Relaxed structures from a DFT study of 4H-SiC (P63mc) with P on 2.78% of the Si sites (1.3×10²¹ cm⁻³); periodic array of neutral dopants, site beside 4 C (quasi-cubic), at the undoped r2SCAN lattice

They can include metastable forms, forms that only their symmetry keeps from distorting, and reference structures, such as a clean host or a free molecule. Many lattices were held, and may come from another functional.

A doped cell (36 C, 1 P and 35 Si atoms), relaxed in r2SCAN on the undoped crystal's lattice:
72
Lattice="9.2335 0 0 -4.6167 7.9964 0 0 0 10.0772" pbc="T T T"
Si 1.536 2.667 0.002
Si 4.62 2.667 0.002
Si -1.539 7.993 0.002
C 3.078 0.002 1.89
C -1.539 2.667 1.888
C 1.541 2.665 1.89
C 4.615 2.665 1.89
C -3.076 5.33 1.888
C -0.001 5.33 1.888
C 3.078 5.383 1.907
C 1.584 7.97 1.907
C 4.571 7.97 1.907
Si -0.009 1.791 2.527
Si 3.078 1.777 2.523
Si 6.165 1.791 2.527
Si -1.539 4.442 2.52
Si 1.522 4.443 2.527
Si 4.633 4.443 2.527
Si -3.07 7.093 2.527
Si -0.008 7.093 2.527
P 3.078 7.108 2.512
C 3.078 7.108 4.347
C -0.001 1.78 4.414
C 3.078 1.777 4.416
C 6.156 1.78 4.414
C -1.539 4.442 4.414
C 1.536 4.442 4.414
C 4.62 4.442 4.414
C -3.076 7.106 4.414
C -0.002 7.106 4.414
Si 0.014 0.008 5.029
Si 3.078 0.002 5.043
Si 6.142 0.008 5.029
Si -1.539 2.669 5.044
Si 1.541 2.664 5.043
Si 4.615 2.664 5.043
Si -3.075 5.329 5.044
Si -0.003 5.329 5.044
Si 3.078 5.315 5.029
C 3.078 0 6.932
C -1.539 2.667 6.929
C 1.539 2.665 6.932
C 4.617 2.665 6.932
C -3.077 5.33 6.929
C -0.001 5.33 6.929
C 3.078 5.338 6.915
C 1.545 7.993 6.915
C 4.611 7.993 6.915
Si 1.537 0.887 7.559
Si 4.619 0.887 7.559
Si 7.695 0.89 7.551
Si -0.001 3.554 7.561
Si 3.078 3.557 7.559
Si 6.156 3.554 7.561
Si -1.539 6.219 7.561
Si 1.537 6.219 7.551
Si 4.618 6.219 7.551
C 7.695 0.889 9.448
C 1.539 6.219 9.448
C 4.617 6.219 9.448
C 1.534 0.886 9.463
C 4.622 0.886 9.463
C 0 3.554 9.454
C 3.078 3.56 9.463
C 6.156 3.554 9.454
C -1.539 6.219 9.454
Si -1.539 2.667 10.076
Si -3.076 5.33 10.076
Si -0.002 5.33 10.076
Si 3.078 5.341 10.064
Si 1.548 7.991 10.064
Si 4.608 7.991 10.064

A doped cell (36 C, 1 P and 35 Si atoms), relaxed in r2SCAN on the undoped crystal's lattice:
72
Lattice="9.2335 0 0 -4.6167 7.9964 0 0 0 10.0772" pbc="T T T"
Si -1.53 2.678 0.014
Si 1.531 2.679 0.014
Si 4.617 2.665 0.008
Si -3.061 5.33 0.014
Si 0.001 5.33 0.009
Si 3.062 5.33 0.014
P -4.616 7.995 0.006
Si -1.531 7.982 0.014
Si 1.531 7.982 0.015
C 0 -0.001 1.83
C 3.08 0 1.892
C 6.154 0 1.892
C 1.541 2.666 1.892
C 4.617 2.665 1.892
C 7.693 2.666 1.892
C 0 5.33 1.895
C 3.078 5.328 1.892
C 6.156 5.328 1.892
Si 0 1.792 2.513
Si 3.08 1.777 2.523
Si 6.154 1.777 2.524
Si -1.536 4.443 2.527
Si 1.537 4.443 2.527
Si 4.617 4.439 2.523
Si -3.063 7.099 2.513
Si 0.001 7.104 2.527
Si 3.064 7.099 2.513
C 0 1.771 4.405
C 3.079 1.776 4.416
C 6.156 1.776 4.416
C -1.539 4.441 4.42
C 1.54 4.441 4.42
C 4.617 4.441 4.416
C -3.082 7.11 4.404
C 0.001 7.108 4.42
C 3.083 7.11 4.405
Si 3.077 0.001 5.039
Si 6.157 0.001 5.039
Si 1.54 2.663 5.039
Si 4.617 2.665 5.04
Si 7.694 2.663 5.039
Si 0.001 5.33 5.044
Si 3.08 5.33 5.039
Si 6.154 5.33 5.039
Si -4.616 7.996 5.03
C 3.075 -0.001 6.934
C 6.159 0 6.935
C -1.537 2.661 6.934
C 1.538 2.661 6.934
C 4.617 2.665 6.928
C -3.079 5.333 6.934
C 0 5.33 6.932
C 3.08 5.333 6.934
C -4.616 7.996 6.921
Si 1.533 0.884 7.546
Si 7.702 0.884 7.546
Si 4.617 6.226 7.546
Si 4.617 0.89 7.557
Si 0 3.555 7.559
Si 3.08 3.552 7.556
Si 6.154 3.552 7.556
Si -1.537 6.218 7.559
Si 1.538 6.218 7.559
C 1.492 0.86 9.475
C 4.617 0.89 9.453
C 7.743 0.86 9.475
C 0 3.555 9.455
C 3.08 3.552 9.452
C 6.154 3.552 9.453
C -1.537 6.217 9.455
C 1.538 6.218 9.455
C 4.617 6.273 9.475
